Relaxed structures: GaAs/AlAs0.3125P0.6875 on GaP0.75Sb0.25(001)

Each layer is strained to the substrate's lattice, and an alloy is one quasirandom cell.

A superlattice of the two layers (Al24As33Ga24P15), relaxed in r2SCAN:
96
Lattice="7.9253 0 0 0 7.9253 0 0 0 33.4005" pbc="T T T"
Ga 0 0.005 0.733
Ga 3.962 0.043 0.696
Ga 3.972 3.922 0.716
Ga 7.915 3.959 0.754
As 1.991 0.01 2.138
As 5.934 0.01 2.14
As 1.99 3.954 2.144
As 5.934 3.954 2.162
Ga 1.982 1.981 3.572
Ga 5.942 1.977 3.578
Ga 1.992 5.945 3.553
Ga 5.933 5.949 3.558
As 0.001 1.98 4.991
As 3.961 1.979 4.995
As 0.001 5.946 4.97
As 3.961 5.946 4.99
Ga 0 3.967 6.402
Ga 3.962 3.964 6.41
Ga 0.001 7.921 6.404
Ga 3.962 7.924 6.412
As 1.979 3.964 7.828
As 5.946 3.964 7.828
As 1.979 7.923 7.828
As 5.946 7.924 7.828
Ga 1.98 1.98 9.246
Ga 5.945 1.981 9.248
Ga 1.981 5.945 9.248
Ga 5.944 5.944 9.25
As 0.001 1.979 10.669
As 3.961 1.979 10.669
As 0.001 5.946 10.669
As 3.961 5.946 10.669
Ga 0 -0.001 12.093
Ga 0.004 3.963 12.084
Ga 3.959 3.964 12.086
Ga 3.962 7.924 12.095
As 1.98 3.964 13.513
As 5.946 3.964 13.494
As 1.98 7.923 13.519
As 5.945 7.923 13.516
Ga 1.981 1.983 14.935
Ga 5.945 1.993 14.919
Ga 1.976 5.942 14.943
Ga 5.949 5.931 14.928
As 3.97 1.993 16.349
As 7.918 1.993 16.352
As 3.97 5.931 16.353
As 7.918 5.932 16.374
Al 4.002 0.001 17.745
Al 7.885 0.011 17.762
Al 3.966 3.961 17.791
Al 7.923 3.951 17.807
As 1.99 0.01 19.13
P 5.935 0.01 19.117
P 1.99 3.951 19.134
P 5.936 3.952 19.134
Al 5.94 5.951 20.438
Al 2.026 2.021 20.525
Al 5.902 1.974 20.477
Al 1.985 5.902 20.486
P 3.98 1.978 21.883
As 7.911 1.977 21.876
As 3.979 5.947 21.883
As 7.909 5.948 21.878
Al 4.012 3.921 23.248
Al 3.966 0.04 23.276
Al 7.923 0.003 23.31
Al 7.876 3.96 23.282
P 1.989 0.007 24.628
P 5.937 0.006 24.629
As 1.989 3.957 24.629
P 5.936 3.956 24.634
Al 1.981 1.94 26.007
Al 5.944 1.983 25.962
Al 5.938 5.942 25.954
Al 1.987 5.986 25.998
P 3.978 1.98 27.305
P 7.91 1.98 27.306
P 3.978 5.945 27.304
P 7.91 5.945 27.307
Al 4.013 0 28.619
Al 7.874 0.006 28.628
Al 3.967 3.963 28.634
Al 7.921 3.956 28.643
As 1.987 0.009 29.982
P 5.937 0.009 29.999
P 1.988 3.953 29.969
P 5.937 3.955 29.975
Al 5.899 1.99 31.335
Al 1.982 5.898 31.327
Al 5.942 5.937 31.296
Al 2.028 2.027 31.366
P 3.971 1.993 32.725
As 7.919 1.992 32.72
As 3.97 5.935 32.725
As 7.917 5.934 32.727
